Relaxed structures: P43212 SiO2(100) on F-43m InP(111)A

2 cells of SiO2(100) on 8 of InP(111)A, with [001] along [10-1]; the film is strained by −3.1% and −4.1% in the plane and +1.5% along its normal. The learned potential PET-MAD placed the film on the substrate, for up to three pairs of terminations. DFT then relaxed up to 6 Å on each side of the interface, with the rest of the substrate held and the rest of the film rigid, and the same atoms of each slab alone.

The interface (In56O120P56Si60), relaxed in r2SCAN+rVV10:
292
Lattice="8.3241 0 0 0 14.4177 0 0 0 56" pbc="T T F"
In 2.091 1.187 6.874
In 6.253 8.396 6.874
P 2.079 6.005 7.953
P 6.241 13.214 7.953
P 0.12 2.329 8.161
P 4.055 2.339 8.169
P 6.247 6.134 8.174
P 4.282 9.538 8.161
P 8.217 9.548 8.169
P 2.084 13.343 8.174
In 6.249 3.601 8.686
In 2.087 10.81 8.686
In 2.083 3.769 9.096
In 0.148 7.127 9.101
In 4.015 7.119 9.097
In 6.245 10.978 9.096
In 4.31 14.336 9.101
In 8.177 14.328 9.097
P 6.243 3.603 11.381
P 2.081 10.812 11.381
P 2.084 3.61 11.626
P 0.004 7.207 11.627
P 4.159 7.205 11.624
P 6.246 10.818 11.626
P 4.166 14.416 11.627
P 8.321 14.414 11.624
In 2.081 1.202 12.394
In 6.243 1.202 12.394
In 0 4.806 12.394
In 4.162 4.806 12.394
In 2.081 8.41 12.394
In 6.243 8.41 12.394
In 0 12.015 12.394
In 4.162 12.015 12.394
P 2.081 1.202 14.943
P 6.243 1.202 14.943
P 0 4.806 14.943
P 4.162 4.806 14.943
P 2.081 8.41 14.943
P 6.243 8.41 14.943
P 0 12.015 14.943
P 4.162 12.015 14.943
In 0 2.403 15.792
In 4.162 2.403 15.792
In 2.081 6.007 15.792
In 6.243 6.007 15.792
In 0 9.612 15.792
In 4.162 9.612 15.792
In 2.081 13.216 15.792
In 6.243 13.216 15.792
P 0 2.403 18.341
P 4.162 2.403 18.341
P 2.081 6.007 18.341
P 6.243 6.007 18.341
P 0 9.612 18.341
P 4.162 9.612 18.341
P 2.081 13.216 18.341
P 6.243 13.216 18.341
In 0 0 19.191
In 4.162 0 19.191
In 2.081 3.604 19.191
In 6.243 3.604 19.191
In 0 7.209 19.191
In 4.162 7.209 19.191
In 2.081 10.813 19.191
In 6.243 10.813 19.191
P 0 0 21.739
P 4.162 0 21.739
P 2.081 3.604 21.739
P 6.243 3.604 21.739
P 0 7.209 21.739
P 4.162 7.209 21.739
P 2.081 10.813 21.739
P 6.243 10.813 21.739
In 2.081 1.202 22.589
In 6.243 1.202 22.589
In 0 4.806 22.589
In 4.162 4.806 22.589
In 2.081 8.41 22.589
In 6.243 8.41 22.589
In 0 12.015 22.589
In 4.162 12.015 22.589
P 6.071 1.278 25.012
P 0.066 4.694 25.115
P 6.285 8.371 25.101
P 1.978 1.116 25.157
P 4.151 4.882 25.234
P 2.104 8.418 25.187
P 4.118 12.039 25.195
P 0.014 12.07 25.159
In 6.216 13.333 25.846
In 8.178 2.282 25.937
In 4.002 2.427 25.91
In 6.38 5.971 25.951
In 4.241 9.603 25.998
In 8.313 9.642 25.957
In 2.007 6.027 26.113
In 2.061 13.201 26.276
P 6.669 14.074 28.268
P 7.766 1.65 28.381
P 3.892 2.39 28.423
P 7.077 5.794 28.445
P 0.141 9.781 28.448
P 4.744 9.806 28.447
P 0.979 5.491 28.656
In 6.707 11.544 28.937
P 2.482 13.005 29.003
In 6.033 3.482 29.119
In 1.659 3.042 29.337
In 6.606 8.208 29.437
In 4.516 0.132 29.548
In 2.548 10.412 29.596
Si 1.018 6.113 30.944
O 0.809 7.71 30.904
O 6.191 11.241 30.915
Si 1.328 13.446 30.927
O 0.671 0.487 31.08
O 5.816 3.919 31.085
O 0.166 12.366 31.121
O 5.506 0.578 31.286
O 6.037 7.987 31.343
O 8.042 5.33 31.443
Si 1.024 2.008 31.538
Si 1.35 9.156 31.493
O 2.282 5.715 31.851
O 0.008 9.93 31.946
Si 7.466 11.312 31.861
O 8.004 2.737 32.013
Si 7.101 4.096 31.989
O 2.484 13.272 32.032
O 2.124 1.903 32.702
O 4.599 6.399 32.842
Si 5.579 7.689 32.82
O 2.285 8.777 32.756
Si 5.441 0.418 32.873
Si 3.265 5.6 33.175
O 3.379 11.147 33.22
O 4.783 13.397 33.243
Si 3.332 12.751 33.318
O 3.553 4.033 33.36
O 7.105 11.75 33.364
O 6.756 4.399 33.52
O 4.797 8.954 33.519
O 4.6 1.638 33.55
O 6.837 0.436 33.71
Si 3.255 2.492 33.691
Si 3.335 9.601 33.678
O 6.817 7.384 33.837
O 2.664 6.192 34.567
O 2.679 13.276 34.691
O 7.697 9.659 34.823
Si 7.489 11.235 34.843
Si 7.498 4.039 34.898
O 7.861 2.489 35.002
Si 7.454 0.945 35.115
O 0.571 4.815 35.054
Si 7.451 8.114 35.126
O 2.689 2.321 35.185
O 2.763 9.492 35.171
O 0.586 11.863 35.238
O 0.47 0.1 35.365
O 0.541 7.437 35.457
Si 1.403 6.089 35.584
Si 1.364 13.214 35.612
O 6.364 11.695 35.895
O 6.468 4.511 36.017
O 6.512 0.823 36.43
O 6.512 8.032 36.43
Si 3.16 2.497 36.704
Si 3.16 9.706 36.704
O 4.005 3.84 36.852
O 4.005 11.049 36.852
O 4.033 1.261 37.225
Si 5.362 4.611 37.153
O 1.773 5.919 37.158
O 4.033 8.47 37.225
Si 5.362 11.82 37.153
O 1.773 13.128 37.158
O 4.963 6.131 37.369
O 4.963 13.34 37.369
Si 5.386 0.452 37.501
Si 5.386 7.661 37.501
O 1.846 2.615 37.62
O 1.846 9.823 37.62
O 6.002 4.015 38.507
O 6.002 11.224 38.507
Si 1.22 6.196 38.644
Si 1.22 13.405 38.644
O 0.836 0.52 38.829
O 0.836 7.729 38.829
O 8.168 5.412 38.901
O 8.168 12.621 38.901
O 5.946 0.756 38.977
Si 1.205 2.057 38.987
O 5.946 7.965 38.977
Si 1.205 9.265 38.987
O 8.161 2.818 39.264
O 8.161 10.026 39.264
Si 7.315 4.161 39.424
Si 7.315 11.37 39.424
O 2.335 5.754 39.705
O 2.335 12.962 39.705
O 2.185 2.217 40.247
O 2.185 9.426 40.247
Si 5.538 0.557 40.517
Si 5.538 7.766 40.517
O 4.682 6.43 40.657
O 4.682 13.639 40.657
O 4.67 1.796 41.038
O 6.918 4.343 40.97
Si 3.33 5.651 40.963
O 4.67 9.005 41.038
O 6.918 11.552 40.97
Si 3.33 12.86 40.963
O 3.735 4.13 41.17
O 3.735 11.339 41.17
Si 3.314 2.602 41.312
Si 3.314 9.811 41.312
O 6.85 0.432 41.435
O 6.85 7.641 41.435
O 2.693 6.234 42.323
O 2.693 13.443 42.323
Si 7.468 4.068 42.457
Si 7.468 11.277 42.457
O 7.854 2.535 42.643
O 7.854 9.744 42.643
O 0.515 4.858 42.717
O 0.515 12.067 42.717
Si 7.493 0.996 42.799
O 2.757 2.298 42.79
Si 7.493 8.205 42.799
O 2.757 9.507 42.79
O 0.543 0.244 43.073
O 0.543 7.453 43.073
Si 1.378 6.103 43.239
Si 1.378 13.312 43.239
O 6.346 4.505 43.513
O 6.346 11.714 43.513
O 6.483 0.701 44.045
O 6.483 7.91 44.045
Si 3.164 2.298 44.37
Si 3.164 9.507 44.37
O 3.962 0.93 44.732
O 4.138 3.564 44.703
O 3.962 8.139 44.732
O 4.138 10.773 44.703
Si 5.517 4.38 44.837
O 1.782 5.85 44.787
Si 5.517 11.589 44.837
O 1.782 13.059 44.787
Si 5.402 0.308 45.179
Si 5.402 7.517 45.179
O 5.218 5.896 45.328
O 5.218 13.105 45.328
O 1.873 2.413 45.377
O 1.873 9.622 45.377
O 6.625 3.548 45.67
O 6.625 10.757 45.67
Si 1.622 5.936 46.399
Si 1.622 13.145 46.399
O 5.806 0.862 46.631
O 5.806 8.071 46.631
O 1.328 0.272 46.803
Si 1.336 1.876 46.832
O 0.254 5.137 46.834
O 1.328 7.481 46.803
Si 1.336 9.084 46.832
O 0.254 12.346 46.834
Si 7.405 4.018 46.996
O 3.045 5.353 47.049
Si 7.405 11.226 46.996
O 3.045 12.562 47.049
O 0.013 2.682 47.34
O 0.013 9.89 47.34
O 5.977 4.576 47.755
O 5.977 11.785 47.755
O 2.565 2.192 47.929
O 2.565 9.401 47.929
Si 4.439 5.262 47.994
Si 4.439 12.471 47.994
Si 5.952 0.536 48.255
Si 5.952 7.745 48.255
O 4.683 6.714 48.56
O 4.683 13.923 48.56
Si 3.848 2.682 48.662
Si 3.848 9.89 48.662
O 7.331 0.251 48.846
O 7.331 7.46 48.846
O 5.164 1.909 48.931
O 5.164 9.118 48.931
O 3.851 4.185 49.132
O 3.851 11.394 49.132
